Relaxed structures from a DFT study of Ni substituting for Al at the coincidence interface of NiAl(110) with Si-terminated 3C-SiC(111)

They can include metastable forms and reference structures, such as a clean host or a free molecule. Learned potentials proposed many of the starting structures, and made any amorphous part.

A periodic cell (Al59C56Ni61Si56), relaxed in r2SCAN with the first 48 atoms held:
232
Lattice="0 8.0993 0 -14.3177 0 0 -0.8607 0.5559 22.5271" pbc="T T T"
Ni -14.124 4.299 0.047
Ni -2.781 4.528 0.047
Al -9.763 6.338 0.011
Al -7.002 6.496 0.005
Ni -11.021 0.296 0.065
Ni -5.818 0.423 0.099
Ni -11.247 4.211 0.06
Ni -5.642 4.622 0.052
Ni -8.423 0.362 0.175
Si -0.983 2.911 19.941
Si -4.018 3.498 19.939
Si -2.995 0.574 19.981
Si -6.059 1.154 20.046
Si -12.248 2.318 19.992
Si -7.07 4.089 19.998
Si -10.185 4.643 19.998
Si -13.252 5.197 19.985
Si -1.98 5.768 19.963
Si -5.034 6.35 19.972
Si -8.126 6.944 19.963
Si -11.228 7.547 19.997
Si -14.271 8.115 19.969
Si -9.154 1.729 20.083
C -5.705 2.917 20.533
C -12.92 6.954 20.512
C -13.958 1.771 20.632
C -2.678 2.324 20.575
C -11.867 4.051 20.627
C -14.94 4.632 20.563
C -3.672 5.217 20.558
C -6.752 5.821 20.614
C -9.829 6.373 20.64
C -1.64 7.537 20.566
C -7.776 0.564 20.729
C -10.888 1.192 20.685
C -8.787 3.513 20.653
C -4.682 8.102 20.661
Ni -14.864 0.825 22.399
Ni -3.714 1.017 22.411
Al -13.605 2.851 22.443
Al -10.721 2.905 22.385
Al -2.242 3.004 22.447
Ni -9.293 4.966 22.406
Al -13.447 6.874 22.447
Al -7.948 3.015 22.503
Al -5.167 3.062 22.468
Al -2.092 6.977 22.46
Al -5.022 7.127 22.519
Al -1.282 0.38 1.845
Al -12.697 0.334 1.913
Al -4.184 0.428 1.944
Ni -14.187 2.375 1.936
Ni -2.781 2.43 1.887
Ni -5.648 2.457 1.945
Ni -14.107 6.424 1.863
Ni -11.243 6.399 1.934
Ni -2.699 6.473 1.933
Ni -11.276 2.332 1.98
Ni -8.468 2.389 1.982
Al -12.705 4.38 1.982
Al -9.841 4.389 1.994
Al -7.046 4.445 2
Al -1.289 4.426 1.96
Al -4.183 4.466 1.992
Ni -8.425 6.461 2.029
Ni -5.603 6.509 2.019
Al -9.849 0.354 2.096
Al -7.037 0.409 2.113
Ni -14.175 0.406 3.895
Ni -2.713 0.365 3.909
Al -1.249 6.467 3.942
Ni -11.326 0.405 4.026
Ni -5.564 0.361 4.029
Al -12.755 2.4 3.995
Al -4.164 2.413 3.998
Al -1.329 2.402 3.966
Ni -14.166 4.416 3.971
Ni -11.306 4.407 4.003
Ni -8.449 4.43 4.019
Ni -5.587 4.464 4.008
Ni -2.723 4.451 3.983
Al -12.733 6.456 3.984
Al -4.134 6.469 3.988
Ni -8.452 0.388 4.108
Al -9.863 2.411 4.058
Al -6.993 2.42 4.073
Al -9.894 6.445 4.051
Al -7.031 6.457 4.055
Al -1.29 0.394 5.943
Al -12.792 0.4 6.005
Al -6.984 0.395 6.05
Al -4.113 0.403 6.002
Ni -14.234 2.431 6.019
Ni -11.341 2.42 6.049
Al -7.019 4.425 6.047
Al -4.152 4.415 6.016
Al -1.288 4.44 5.965
Al -12.755 4.451 6.019
Ni -14.178 6.456 6.027
Ni -5.567 6.451 6.015
Ni -2.687 6.453 5.982
Al -9.901 0.404 6.067
Ni -8.412 2.397 6.128
Ni -2.749 2.43 6.067
Al -9.888 4.442 6.06
Ni -11.345 6.49 6.083
Ni -8.47 6.483 6.083
Ni -5.514 2.4 6.154
Ni -2.687 4.516 7.937
Ni -5.524 0.318 7.988
Ni -2.688 0.292 7.954
Ni -8.402 0.412 8.043
Ni -14.254 0.482 8.013
Ni -11.366 0.457 8.03
Al -12.826 2.452 8.03
Ni -14.254 4.422 8.005
Ni -5.558 4.47 8.013
Al -4.103 6.448 8.008
Al -9.897 2.44 8.1
Al -1.497 2.417 8.136
Ni -8.44 4.432 8.101
Ni -11.367 4.457 8.082
Al -12.797 6.507 8.103
Al -9.909 6.491 8.1
Al -6.982 6.462 8.054
Al -1.25 6.479 8.073
Al -6.876 2.411 8.188
Ni -4.082 2.39 8.303
Al -4.112 4.306 9.926
Al -9.891 0.425 10.047
Al -1.329 0.386 10.032
Al -12.804 0.454 10.014
Al -4.121 0.466 9.952
Ni -11.499 2.445 10.038
Ni -14.337 2.496 10.045
Al -12.814 4.5 10.018
Al -6.996 4.512 10.036
Al -1.342 4.452 10.027
Ni -5.419 6.449 10.012
Ni -8.391 6.564 10.046
Al -6.951 0.353 10.05
Ni -8.506 2.352 10.116
Al -9.912 4.494 10.055
Ni -2.672 6.386 10.079
Ni -11.342 6.638 10.145
Ni -14.157 6.566 10.315
Ni -5.657 2.37 10.474
Ni -2.727 2.327 10.867
Si -12.187 2.285 12.32
Si -2.058 5.781 12.342
Si -5.109 6.331 12.314
Si -9.129 1.717 12.384
Si -0.918 2.856 12.363
Si -13.285 5.227 12.432
Si -8.163 6.873 12.363
Si -11.197 7.431 12.406
Si -14.258 7.989 12.415
Si -3.023 0.53 12.461
Si -6.084 1.132 12.462
Si -4.088 3.435 12.487
Si -7.133 3.992 12.485
Si -10.193 4.61 12.487
C -7.789 0.532 13.047
C -10.842 1.113 13.018
C -13.9 1.677 12.997
C -2.667 2.294 13.03
C -0.669 4.611 13.02
C -3.739 5.189 13.03
C -4.725 8.06 13.046
C -5.762 2.859 13.126
C -8.827 3.435 13.108
C -11.912 4.026 13.051
C -6.78 5.754 13.059
C -9.833 6.336 13.117
C -12.887 6.916 13.124
C -1.662 7.489 13.063
Si -10.855 1.131 14.931
Si -13.92 1.706 14.916
Si -2.678 2.298 14.947
Si -11.896 4.028 14.95
Si -0.65 4.609 14.923
Si -3.72 5.19 14.932
Si -6.776 5.764 14.948
Si -4.727 8.068 14.945
Si -7.795 0.55 14.95
Si -5.758 2.867 15.009
Si -8.822 3.444 14.99
Si -9.834 6.346 14.981
Si -12.896 6.919 14.984
Si -1.659 7.494 14.951
C -1.313 1.145 15.543
C -13.599 3.451 15.547
C -2.346 4.041 15.542
C -12.555 0.57 15.573
C -4.377 1.713 15.571
C -7.457 2.288 15.613
C -10.527 2.871 15.59
C -5.409 4.62 15.581
C -8.469 5.192 15.597
C -11.534 5.765 15.598
C -14.609 6.346 15.568
C -3.361 6.925 15.563
C -6.425 7.507 15.574
C -9.491 8.095 15.592
Si -1.319 1.153 17.442
Si -13.594 3.467 17.446
Si -2.339 4.051 17.436
Si -12.566 0.577 17.464
Si -4.382 1.723 17.472
Si -7.45 2.3 17.512
Si -10.52 2.881 17.494
Si -5.403 4.627 17.467
Si -8.467 5.195 17.479
Si -11.539 5.772 17.482
Si -14.606 6.355 17.461
Si -3.355 6.936 17.457
Si -6.421 7.519 17.468
Si -9.495 8.105 17.483
C -3.016 0.579 18.08
C -6.083 1.144 18.124
C -12.231 2.316 18.101
C -0.978 2.895 18.052
C -4.03 3.475 18.05
C -7.102 4.055 18.102
C -10.166 4.625 18.108
C -13.238 5.196 18.077
C -1.988 5.789 18.061
C -5.056 6.375 18.082
C -8.126 6.951 18.091
C -11.189 7.528 18.103
C -14.271 8.114 18.069
C -9.153 1.734 18.161

A periodic cell (Al59C56Ni61Si56), relaxed in r2SCAN with the first 48 atoms held:
232
Lattice="0 8.0993 0 -14.3177 0 0 -0.8607 0.5559 22.5271" pbc="T T T"
Ni -14.124 4.299 0.047
Ni -2.781 4.528 0.047
Al -9.763 6.338 0.011
Al -7.002 6.496 0.005
Ni -11.021 0.296 0.065
Ni -5.818 0.423 0.099
Ni -11.247 4.211 0.06
Ni -5.642 4.622 0.052
Ni -8.423 0.362 0.175
Si -0.983 2.911 19.941
Si -4.018 3.498 19.939
Si -2.995 0.574 19.981
Si -6.059 1.154 20.046
Si -12.248 2.318 19.992
Si -7.07 4.089 19.998
Si -10.185 4.643 19.998
Si -13.252 5.197 19.985
Si -1.98 5.768 19.963
Si -5.034 6.35 19.972
Si -8.126 6.944 19.963
Si -11.228 7.547 19.997
Si -14.271 8.115 19.969
Si -9.154 1.729 20.083
C -5.705 2.917 20.533
C -12.92 6.954 20.512
C -13.958 1.771 20.632
C -2.678 2.324 20.575
C -11.867 4.051 20.627
C -14.94 4.632 20.563
C -3.672 5.217 20.558
C -6.752 5.821 20.614
C -9.829 6.373 20.64
C -1.64 7.537 20.566
C -7.776 0.564 20.729
C -10.888 1.192 20.685
C -8.787 3.513 20.653
C -4.682 8.102 20.661
Ni -14.864 0.825 22.399
Ni -3.714 1.017 22.411
Al -13.605 2.851 22.443
Al -10.721 2.905 22.385
Al -2.242 3.004 22.447
Ni -9.293 4.966 22.406
Al -13.447 6.874 22.447
Al -7.948 3.015 22.503
Al -5.167 3.062 22.468
Al -2.092 6.977 22.46
Al -5.022 7.127 22.519
Al -1.278 0.37 1.844
Al -12.691 0.323 1.91
Al -4.181 0.416 1.945
Ni -14.181 2.363 1.924
Ni -5.647 2.445 1.942
Ni -2.781 2.422 1.886
Ni -14.105 6.415 1.863
Ni -11.239 6.389 1.934
Ni -2.697 6.463 1.939
Ni -11.269 2.321 1.967
Ni -8.466 2.378 1.974
Al -12.701 4.369 1.978
Al -9.838 4.38 1.993
Al -7.046 4.437 1.998
Al -1.282 4.416 1.959
Al -4.182 4.456 1.992
Ni -8.423 6.451 2.038
Ni -5.6 6.498 2.03
Al -9.846 0.339 2.097
Al -7.037 0.393 2.112
Ni -2.708 0.343 3.901
Ni -14.164 0.382 3.896
Al -1.314 2.378 3.947
Al -1.241 6.443 3.946
Ni -5.567 0.343 4.031
Ni -11.322 0.376 4.025
Al -12.739 2.374 3.976
Al -9.86 2.386 4.04
Al -4.156 2.389 4
Ni -14.151 4.394 3.969
Ni -11.303 4.385 3.998
Ni -8.442 4.415 4.018
Ni -5.589 4.436 4.003
Ni -2.718 4.429 3.978
Al -12.724 6.433 3.975
Al -4.129 6.445 4.003
Ni -8.441 0.354 4.111
Al -7.005 2.398 4.055
Al -9.896 6.422 4.065
Al -7.021 6.432 4.074
Al -1.274 0.359 5.931
Al -12.775 0.336 6.016
Al -4.103 0.352 5.994
Ni -14.191 2.391 5.974
Ni -11.329 2.385 6.021
Al -12.741 4.438 6.028
Al -9.876 4.409 6.048
Al -4.148 4.392 6.006
Al -1.278 4.399 5.951
Ni -14.168 6.417 6.003
Ni -5.554 6.423 6.05
Ni -2.663 6.411 6.011
Al -9.9 0.361 6.055
Al -6.978 0.355 6.074
Ni -8.428 2.357 6.097
Ni -5.548 2.359 6.102
Ni -2.716 2.393 6.057
Al -7.009 4.393 6.066
Ni -11.353 6.446 6.102
Ni -8.464 6.446 6.109
Ni -2.644 0.249 7.964
Ni -5.486 0.305 8.044
Ni -14.214 0.439 7.978
Ni -11.351 0.408 8.018
Ni -8.444 0.357 8.043
Al -12.795 2.408 8.005
Ni -14.234 4.347 7.955
Ni -11.338 4.393 8.039
Ni -2.667 4.439 7.957
Al -4.075 6.397 8.026
Al -4.085 2.344 8.144
Al -9.913 2.395 8.085
Al -6.975 2.366 8.143
Al -1.33 2.371 8.073
Ni -8.464 4.409 8.112
Ni -5.531 4.381 8.079
Al -9.972 6.447 8.122
Al -6.986 6.416 8.076
Al -1.11 6.43 8.097
Ni -12.811 6.452 8.133
Al -12.801 0.373 9.944
Al -12.812 4.563 9.925
Al -4.054 0.293 10.035
Al -1.292 0.377 10.027
Ni -11.522 2.432 10.033
Al -4.08 4.368 10.019
Al -1.304 4.379 10.019
Ni -2.588 6.34 10.046
Ni -5.434 6.398 10.02
Al -6.965 0.321 10.053
Al -9.902 0.394 10.058
Ni -8.536 2.311 10.104
Ni -14.253 2.465 10.071
Al -9.927 4.447 10.057
Al -7.003 4.431 10.058
Ni -8.406 6.525 10.057
Ni -5.505 2.257 10.24
Ni -11.351 6.631 10.192
Ni -14.15 6.548 10.396
Ni -2.735 2.301 10.85
Si -12.206 2.296 12.309
Si -2.054 5.793 12.337
Si -5.127 6.34 12.331
Si -6.085 1.163 12.426
Si -9.137 1.737 12.382
Si -0.935 2.86 12.377
Si -13.295 5.242 12.418
Si -8.167 6.889 12.376
Si -11.2 7.439 12.418
Si -14.268 7.991 12.422
Si -3.024 0.542 12.487
Si -4.097 3.436 12.485
Si -7.152 4.027 12.492
Si -10.207 4.625 12.49
C -7.792 0.554 13.039
C -10.852 1.127 13.01
C -13.912 1.682 12.998
C -2.676 2.305 13.049
C -11.927 4.038 13.042
C -0.675 4.618 13.02
C -3.742 5.199 13.025
C -4.737 8.076 13.044
C -5.778 2.879 13.117
C -8.842 3.454 13.113
C -6.791 5.778 13.082
C -9.838 6.348 13.124
C -12.891 6.926 13.132
C -1.669 7.496 13.075
Si -7.798 0.563 14.946
Si -10.862 1.141 14.927
Si -13.927 1.712 14.918
Si -11.905 4.036 14.945
Si -0.655 4.615 14.924
Si -3.725 5.198 14.931
Si -4.737 8.08 14.945
Si -2.685 2.305 14.957
Si -5.768 2.878 14.998
Si -8.832 3.455 14.991
Si -6.783 5.779 14.96
Si -9.839 6.354 14.986
Si -12.902 6.926 14.989
Si -1.665 7.5 14.958
C -1.319 1.151 15.55
C -13.605 3.457 15.548
C -2.351 4.049 15.546
C -12.56 0.578 15.574
C -4.387 1.723 15.573
C -7.464 2.299 15.612
C -10.536 2.88 15.589
C -5.415 4.629 15.581
C -8.475 5.201 15.604
C -11.54 5.771 15.6
C -14.614 6.351 15.571
C -3.369 6.934 15.564
C -6.432 7.52 15.58
C -9.496 8.105 15.589
Si -1.322 1.157 17.445
Si -13.597 3.47 17.446
Si -2.342 4.057 17.438
Si -12.568 0.581 17.465
Si -4.387 1.729 17.473
Si -7.454 2.306 17.511
Si -10.525 2.886 17.493
Si -5.406 4.631 17.466
Si -8.471 5.2 17.482
Si -11.542 5.775 17.483
Si -14.609 6.358 17.463
Si -3.36 6.941 17.457
Si -6.425 7.526 17.47
Si -9.498 8.111 17.482
C -3.02 0.583 18.081
C -6.088 1.15 18.127
C -12.234 2.319 18.102
C -0.981 2.899 18.054
C -4.033 3.479 18.052
C -7.104 4.059 18.103
C -10.169 4.628 18.11
C -13.241 5.199 18.078
C -1.992 5.794 18.063
C -5.06 6.379 18.083
C -8.13 6.956 18.093
C -11.191 7.531 18.103
C -14.273 8.117 18.07
C -9.157 1.739 18.16

A periodic cell (Al59C56Ni61Si56), relaxed in r2SCAN with the first 48 atoms held:
232
Lattice="0 8.0993 0 -14.3177 0 0 -0.8607 0.5559 22.5271" pbc="T T T"
Ni -14.124 4.299 0.047
Ni -2.781 4.528 0.047
Al -9.763 6.338 0.011
Al -7.002 6.496 0.005
Ni -11.021 0.296 0.065
Ni -5.818 0.423 0.099
Ni -11.247 4.211 0.06
Ni -5.642 4.622 0.052
Ni -8.423 0.362 0.175
Si -0.983 2.911 19.941
Si -4.018 3.498 19.939
Si -2.995 0.574 19.981
Si -6.059 1.154 20.046
Si -12.248 2.318 19.992
Si -7.07 4.089 19.998
Si -10.185 4.643 19.998
Si -13.252 5.197 19.985
Si -1.98 5.768 19.963
Si -5.034 6.35 19.972
Si -8.126 6.944 19.963
Si -11.228 7.547 19.997
Si -14.271 8.115 19.969
Si -9.154 1.729 20.083
C -5.705 2.917 20.533
C -12.92 6.954 20.512
C -13.958 1.771 20.632
C -2.678 2.324 20.575
C -11.867 4.051 20.627
C -14.94 4.632 20.563
C -3.672 5.217 20.558
C -6.752 5.821 20.614
C -9.829 6.373 20.64
C -1.64 7.537 20.566
C -7.776 0.564 20.729
C -10.888 1.192 20.685
C -8.787 3.513 20.653
C -4.682 8.102 20.661
Ni -14.864 0.825 22.399
Ni -3.714 1.017 22.411
Al -13.605 2.851 22.443
Al -10.721 2.905 22.385
Al -2.242 3.004 22.447
Ni -9.293 4.966 22.406
Al -13.447 6.874 22.447
Al -7.948 3.015 22.503
Al -5.167 3.062 22.468
Al -2.092 6.977 22.46
Al -5.022 7.127 22.519
Al -1.278 0.363 1.843
Al -12.691 0.315 1.912
Al -4.173 0.407 1.949
Ni -14.179 2.353 1.933
Ni -2.777 2.414 1.89
Ni -14.103 6.404 1.858
Ni -11.237 6.378 1.929
Ni -2.695 6.454 1.936
Ni -11.269 2.314 1.982
Ni -8.46 2.365 1.985
Ni -5.637 2.431 1.951
Al -12.702 4.356 1.982
Al -9.831 4.367 1.992
Al -7.038 4.423 2
Al -4.176 4.444 1.994
Al -1.28 4.404 1.958
Ni -8.413 6.439 2.031
Ni -5.594 6.489 2.023
Al -9.839 0.329 2.095
Al -7.03 0.381 2.114
Ni -14.17 0.345 3.899
Ni -2.693 0.318 3.914
Al -1.245 6.42 3.937
Ni -5.553 0.326 4.03
Ni -11.313 0.355 4.012
Al -12.756 2.351 4
Al -4.129 2.364 4.021
Al -1.301 2.354 3.959
Ni -14.161 4.383 3.977
Ni -11.289 4.355 3.994
Ni -8.431 4.376 4.024
Ni -5.577 4.402 4.002
Ni -2.702 4.406 3.983
Al -12.711 6.406 3.966
Al -9.873 6.395 4.048
Al -4.13 6.42 3.994
Ni -8.429 0.337 4.117
Al -9.862 2.359 4.059
Al -6.984 2.371 4.069
Al -7.007 6.405 4.066
Al -12.762 0.319 5.979
Al -4.088 0.317 5.994
Al -1.269 0.332 5.962
Al -4.132 4.349 6.004
Al -12.73 4.375 5.997
Al -1.268 4.353 5.98
Ni -14.157 6.382 5.986
Ni -5.547 6.384 6.043
Ni -2.672 6.372 5.979
Al -9.893 0.326 6.058
Al -6.953 0.323 6.074
Ni -11.356 2.344 6.066
Ni -8.415 2.32 6.102
Ni -5.498 2.318 6.139
Ni -14.22 2.354 6.051
Ni -2.654 2.353 6.095
Al -6.987 4.348 6.068
Al -9.869 4.366 6.056
Ni -11.314 6.402 6.065
Ni -8.438 6.41 6.095
Ni -2.667 4.39 7.945
Ni -14.182 0.285 7.951
Ni -8.414 0.313 8.034
Ni -11.362 0.369 8.017
Ni -14.183 4.372 7.953
Al -4.069 6.34 8.021
Al -1.21 6.362 8.042
Ni -2.654 8.276 7.958
Ni -5.454 0.271 8.051
Al -12.903 2.338 8.083
Al -9.902 2.346 8.076
Al -6.947 2.314 8.145
Ni -11.367 4.343 8.059
Ni -8.437 4.345 8.107
Ni -5.499 4.308 8.089
Al -12.756 6.396 8.085
Al -9.901 6.391 8.101
Al -6.959 6.363 8.072
Al -3.935 2.286 8.198
Ni -1.32 2.29 8.295
Al -1.291 4.205 9.938
Al -12.765 0.295 9.999
Al -9.882 0.317 10.035
Al -1.273 0.367 9.955
Ni -11.477 2.351 10.02
Al -4.067 4.337 10.027
Al -12.779 4.406 10.017
Al -9.9 4.381 10.048
Ni -2.543 6.266 10.049
Ni -5.432 6.353 10.019
Al -4.032 8.316 10.047
Al -6.948 0.273 10.051
Ni -8.541 2.254 10.088
Al -6.986 4.367 10.059
Ni -8.382 6.474 10.059
Ni -5.483 2.199 10.207
Ni -11.315 6.515 10.18
Ni -14.156 6.399 10.259
Ni -14.113 2.351 10.363
Ni -2.748 2.266 10.855
Si -12.228 2.312 12.319
Si -2.061 5.793 12.32
Si -5.138 6.34 12.331
Si -6.094 1.169 12.417
Si -9.149 1.743 12.365
Si -0.956 2.884 12.421
Si -13.313 5.243 12.415
Si -8.174 6.893 12.374
Si -11.215 7.448 12.406
Si -14.284 8.032 12.411
Si -3.036 0.54 12.483
Si -4.109 3.44 12.483
Si -7.161 4.038 12.491
Si -10.219 4.636 12.482
C -7.803 0.56 13.033
C -10.868 1.136 12.999
C -13.928 1.702 13.023
C -2.689 2.307 13.044
C -11.937 4.05 13.046
C -0.689 4.636 13.033
C -3.748 5.202 13.023
C -4.748 8.078 13.042
C -5.788 2.883 13.115
C -8.854 3.46 13.105
C -6.801 5.785 13.087
C -9.851 6.358 13.117
C -12.915 6.941 13.104
C -1.672 7.502 13.059
Si -7.806 0.57 14.941
Si -10.871 1.15 14.922
Si -13.936 1.724 14.936
Si -11.912 4.044 14.946
Si -0.664 4.627 14.932
Si -3.732 5.202 14.927
Si -1.669 7.506 14.949
Si -4.745 8.083 14.942
Si -2.695 2.308 14.96
Si -5.776 2.883 14.995
Si -8.84 3.461 14.985
Si -6.791 5.785 14.96
Si -9.848 6.362 14.981
Si -12.914 6.936 14.976
C -1.327 1.156 15.55
C -2.358 4.053 15.546
C -12.568 0.584 15.572
C -4.395 1.727 15.572
C -7.472 2.304 15.609
C -10.543 2.886 15.587
C -13.612 3.469 15.553
C -5.421 4.633 15.579
C -8.485 5.207 15.6
C -11.55 5.782 15.592
C -14.619 6.362 15.57
C -3.373 6.939 15.557
C -6.44 7.526 15.579
C -9.505 8.112 15.584
Si -1.328 1.16 17.447
Si -2.347 4.059 17.439
Si -12.572 0.584 17.465
Si -4.392 1.732 17.472
Si -7.459 2.309 17.509
Si -10.529 2.89 17.491
Si -13.601 3.476 17.45
Si -5.41 4.634 17.465
Si -8.476 5.204 17.48
Si -11.548 5.781 17.479
Si -14.613 6.364 17.463
Si -3.363 6.944 17.454
Si -6.429 7.53 17.469
Si -9.502 8.115 17.479
C -3.024 0.585 18.08
C -6.092 1.153 18.126
C -12.237 2.323 18.101
C -0.984 2.902 18.054
C -4.037 3.481 18.052
C -7.109 4.062 18.101
C -10.174 4.633 18.107
C -13.244 5.205 18.078
C -1.994 5.797 18.061
C -5.063 6.382 18.081
C -8.134 6.959 18.091
C -11.195 7.535 18.101
C -14.277 8.122 18.07
C -9.161 1.742 18.159

A slab (Al59C56Ni61Si56, net moment 1.9 μB), relaxed in r2SCAN with the first 48 atoms held:
232
Lattice="0 8.0993 0 -14.3177 0 0 0 0 33.24" pbc="T T F"
Si -14.271 0.016 14.029
Si -2.995 0.574 14.04
Si -0.983 2.911 14
Si -4.018 3.498 13.998
Si -13.252 5.197 14.044
Si -1.98 5.768 14.022
Si -5.034 6.35 14.031
Si -8.126 6.944 14.022
Si -6.059 1.154 14.105
Si -9.154 1.729 14.142
Si -12.248 2.318 14.051
Si -7.07 4.089 14.058
Si -10.185 4.643 14.057
Si -11.228 7.547 14.056
C -2.678 2.324 14.635
C -5.705 2.917 14.592
C -0.622 4.632 14.622
C -3.672 5.217 14.618
C -12.92 6.954 14.571
C -1.64 7.537 14.625
C -4.682 0.003 14.721
C -10.888 1.192 14.744
C -13.958 1.771 14.692
C -8.787 3.513 14.713
C -11.867 4.051 14.686
C -6.752 5.821 14.674
C -9.829 6.373 14.699
C -7.776 0.564 14.789
Al -10.721 2.905 16.445
Ni -0.546 0.825 16.458
Ni -3.714 1.017 16.47
Al -13.605 2.851 16.503
Al -2.242 3.004 16.506
Al -5.167 3.062 16.527
Ni -9.293 4.966 16.465
Al -13.447 6.874 16.506
Al -2.092 6.977 16.52
Al -7.948 3.015 16.563
Ni -12.108 4.766 16.646
Ni -0.666 4.854 16.634
Ni -3.642 5.084 16.633
Ni -6.503 5.178 16.638
Al -10.624 6.894 16.598
Al -7.863 7.052 16.592
Al -5.022 7.127 16.579
Ni -11.882 0.852 16.651
Ni -6.678 0.978 16.685
Ni -9.283 0.918 16.761
Si -3.041 0.544 6.502
Si -6.114 1.131 6.515
Si -9.177 1.706 6.527
Si -12.236 2.282 6.518
Si -0.994 2.859 6.505
Si -4.072 3.437 6.508
Si -7.138 4.016 6.524
Si -10.189 4.599 6.529
Si -13.256 5.172 6.512
Si -2.015 5.748 6.5
Si -5.09 6.333 6.505
Si -8.151 6.918 6.52
Si -11.214 7.49 6.52
Si -14.284 8.065 6.506
C -7.808 0.56 7.126
C -10.873 1.133 7.127
C -13.941 1.711 7.104
C -2.697 2.289 7.098
C -5.767 2.871 7.121
C -8.83 3.446 7.137
C -11.888 4.025 7.122
C -0.642 4.603 7.099
C -3.718 5.184 7.096
C -6.787 5.763 7.113
C -9.846 6.345 7.125
C -12.914 6.918 7.111
C -1.669 7.493 7.096
C -4.743 8.077 7.102
Si -7.803 0.567 9.029
Si -10.869 1.142 9.028
Si -13.94 1.717 9.008
Si -2.695 2.296 9.002
Si -5.763 2.876 9.024
Si -8.824 3.453 9.039
Si -11.887 4.032 9.026
Si -0.64 4.612 9.001
Si -3.713 5.192 9.001
Si -6.781 5.771 9.016
Si -9.844 6.352 9.028
Si -12.912 6.925 9.014
Si -1.666 7.501 9.001
Si -4.737 8.083 9.007
C -12.57 0.569 9.635
C -1.327 1.146 9.613
C -4.396 1.723 9.629
C -13.591 3.458 9.622
C -2.342 4.042 9.605
C -5.413 4.624 9.626
C -8.478 5.201 9.643
C -11.542 5.779 9.639
C -0.294 6.355 9.62
C -3.367 6.934 9.616
C -6.435 7.513 9.634
C -7.459 2.304 9.662
C -10.522 2.88 9.66
C -9.5 8.096 9.651
Si -9.499 0.006 11.547
Si -12.573 0.575 11.53
Si -1.327 1.154 11.507
Si -4.392 1.73 11.529
Si -13.593 3.47 11.516
Si -2.339 4.053 11.497
Si -5.405 4.628 11.521
Si -8.472 5.2 11.537
Si -11.544 5.78 11.538
Si -0.29 6.361 11.52
Si -3.358 6.942 11.515
Si -6.424 7.523 11.53
Si -7.451 2.308 11.568
Si -10.519 2.886 11.562
C -14.276 0.018 12.13
C -3.024 0.584 12.138
C -0.978 2.897 12.112
C -4.032 3.479 12.107
C -13.238 5.202 12.133
C -1.99 5.793 12.117
C -5.059 6.376 12.136
C -8.129 6.953 12.148
C -6.089 1.149 12.181
C -9.153 1.736 12.216
C -12.23 2.316 12.159
C -7.105 4.06 12.155
C -10.169 4.632 12.163
C -11.192 7.53 12.161
Al -2.141 0.929 18.431
Al -13.554 0.883 18.499
Al -5.045 0.973 18.538
Ni -9.334 2.942 18.542
Ni -0.725 2.917 18.514
Ni -6.505 3.008 18.513
Ni -3.64 2.977 18.473
Al -2.143 4.975 18.547
Ni -12.105 6.946 18.515
Ni -3.558 7.025 18.528
Ni -0.651 6.975 18.451
Ni -12.134 2.879 18.556
Al -13.569 4.926 18.567
Al -10.7 4.94 18.576
Al -7.903 4.997 18.583
Al -5.039 5.019 18.583
Ni -9.277 7.007 18.618
Ni -6.456 7.058 18.619
Al -10.703 0.9 18.681
Al -7.895 0.953 18.699
Ni -3.557 0.916 20.495
Ni -0.715 0.935 20.484
Al -2.153 2.941 20.545
Al -2.123 7.006 20.549
Ni -12.186 0.934 20.603
Ni -6.432 0.908 20.634
Al -13.606 2.94 20.57
Al -10.734 2.95 20.613
Al -7.875 2.96 20.605
Al -5.013 2.95 20.564
Ni -12.172 4.967 20.576
Ni -9.301 4.982 20.601
Ni -6.443 4.986 20.596
Ni -3.563 4.974 20.576
Ni -0.713 4.971 20.571
Al -13.594 6.997 20.561
Al -10.742 6.99 20.624
Al -4.987 7.008 20.598
Ni -9.296 0.918 20.705
Al -7.869 6.996 20.652
Al -13.625 0.923 22.589
Al -10.76 0.918 22.638
Al -4.974 0.917 22.593
Al -2.14 0.923 22.558
Ni -9.329 2.944 22.621
Ni -6.392 2.941 22.593
Ni -12.186 2.95 22.637
Ni -3.563 2.954 22.606
Ni -0.72 2.954 22.618
Al -13.602 4.977 22.6
Al -10.744 4.984 22.611
Al -4.998 4.977 22.6
Al -2.139 4.973 22.596
Ni -12.191 7.01 22.637
Ni -3.557 6.99 22.63
Ni -0.718 6.992 22.611
Al -7.852 0.976 22.687
Al -7.865 4.925 22.653
Ni -9.291 7.01 22.66
Ni -6.433 6.996 22.654
Ni -12.182 0.924 24.63
Ni -9.311 0.926 24.64
Ni -6.407 0.923 24.634
Ni -3.566 0.924 24.605
Ni -0.725 0.922 24.601
Al -13.608 2.946 24.643
Al -10.716 2.949 24.627
Ni -7.855 2.946 24.589
Al -5.027 2.95 24.611
Al -2.148 2.947 24.632
Ni -12.172 4.965 24.62
Ni -9.306 4.964 24.617
Ni -6.423 4.975 24.621
Ni -3.574 4.975 24.619
Ni -0.716 4.968 24.619
Al -13.607 6.995 24.644
Al -2.14 6.996 24.64
Al -10.732 6.993 24.654
Al -7.865 6.997 24.657
Al -5.003 6.998 24.652
Ni -12.163 2.943 26.544
Ni -9.3 2.944 26.5
Ni -6.418 2.947 26.507
Ni -3.588 2.949 26.535
Ni -0.722 2.947 26.55
Ni -12.171 6.996 26.56
Ni -9.299 6.998 26.564
Ni -6.434 6.999 26.567
Ni -3.567 6.995 26.561
Ni -0.715 6.994 26.558
Al -13.61 0.925 26.738
Al -10.733 0.926 26.746
Al -7.862 0.947 26.68
Al -4.998 0.925 26.746
Al -2.143 0.926 26.735
Al -7.867 4.947 26.676
Al -13.599 4.967 26.736
Al -10.728 4.966 26.74
Al -5.009 4.97 26.744
Al -2.145 4.967 26.735
